Relaxed structures: Fm-3m ScSe(100) on Pnma Sb2S3(100)

3 cells of ScSe(100) on 1 of Sb2S3(100), with [011] along [010]; the film is strained by −0.5% and −3.0% in the plane and +0.7% along its normal. The learned potential PET-MAD placed the film on the substrate, for up to three pairs of terminations. DFT then relaxed up to 6 Å on each side of the interface, with the rest of the substrate held and the rest of the film rigid, and the same atoms of each slab alone.

The interface (24 S, 16 Sb, 15 Sc and 15 Se atoms), relaxed in r2SCAN+rVV10:
70
Lattice="3.8389 0 0 0 11.2201 0 0 0 50.4" pbc="T T F"
S 0.951 2.081 7.426
Sb 2.872 0.428 8.116
S 2.871 4.945 8.167
S 0.956 9.772 9.243
Sb 0.952 3.829 9.354
Sb 2.875 7.598 10.104
S 2.874 1.307 10.386
S 0.954 6.249 11.138
Sb 0.949 10.801 11.479
S 2.873 9.023 12.154
S 0.96 3.47 13.157
Sb 2.879 5.224 13.809
S 2.879 0.681 14.081
S 0.96 6.979 14.929
Sb 0.96 1.948 15.174
Sb 2.879 9.272 15.83
S 2.879 4.241 16.075
S 0.96 10.539 16.923
Sb 0.96 5.997 17.195
S 2.879 7.751 17.847
S 0.96 2.14 18.878
Sb 2.879 0.387 19.53
S 2.879 4.929 19.802
S 0.96 9.851 20.651
Sb 0.96 3.662 20.896
Sb 2.879 7.558 21.551
S 2.879 1.369 21.796
S 0.96 6.291 22.645
Sb 0.96 10.834 22.917
S 2.879 9.08 23.569
S 0.948 3.437 24.53
Sb 2.893 5.253 25.099
S 2.862 0.713 25.665
S 0.953 6.881 26.254
Sb 0.927 2.135 26.674
Sb 3.697 9.838 26.853
S 2.846 4.154 27.47
Sb 0.959 5.839 28.455
S 0.75 11.173 28.8
S 2.834 7.463 29.408
Sc 2.698 9.922 29.798
Se 0.882 5.386 31.827
Se 0.852 9.241 31.847
Se 0.901 1.704 31.853
Sc 2.789 7.296 31.983
Sc 2.815 3.462 32.108
Sc 0.888 1.68 34.527
Sc 0.886 5.457 34.573
Sc 0.882 9.199 34.552
Se 2.804 11.051 34.623
Se 2.807 3.568 34.704
Se 2.803 7.328 34.666
Se 0.886 1.706 37.376
Sc 2.805 3.576 37.376
Se 0.886 5.446 37.376
Sc 2.805 7.316 37.376
Se 0.886 9.186 37.376
Sc 2.805 11.056 37.376
Se 2.802 3.567 40.03
Se 2.802 7.307 40.03
Se 2.802 11.047 40.03
Sc 0.884 1.696 40.207
Sc 0.884 5.436 40.207
Sc 0.884 9.176 40.207
Sc 2.802 3.567 42.605
Sc 2.802 7.307 42.605
Sc 2.802 11.047 42.605
Se 0.883 1.697 43.005
Se 0.883 5.437 43.005
Se 0.883 9.177 43.005

The strained slab of Fm-3m ScSe(100) alone (15 Sc and 15 Se atoms), relaxed in r2SCAN+rVV10:
30
Lattice="3.8389 0 0 0 11.2201 0 0 0 25.6" pbc="T T F"
Se 0.905 1.714 6.997
Se 0.905 5.454 6.997
Se 0.905 9.194 6.997
Sc 2.825 3.584 7.566
Sc 2.825 7.324 7.566
Sc 2.825 11.064 7.566
Sc 0.906 1.714 9.783
Sc 0.906 5.454 9.783
Sc 0.906 9.194 9.783
Se 2.825 3.585 10.159
Se 2.825 7.325 10.159
Se 2.825 11.065 10.159
Se 0.906 1.719 12.806
Sc 2.826 3.589 12.806
Se 0.906 5.459 12.806
Sc 2.826 7.329 12.806
Se 0.906 9.199 12.806
Sc 2.826 11.069 12.806
Se 2.822 3.58 15.459
Se 2.822 7.32 15.459
Se 2.822 11.06 15.459
Sc 0.905 1.709 15.637
Sc 0.905 5.449 15.637
Sc 0.905 9.189 15.637
Sc 2.823 3.58 18.034
Sc 2.823 7.32 18.034
Sc 2.823 11.06 18.034
Se 0.903 1.71 18.435
Se 0.903 5.45 18.435
Se 0.903 9.19 18.435
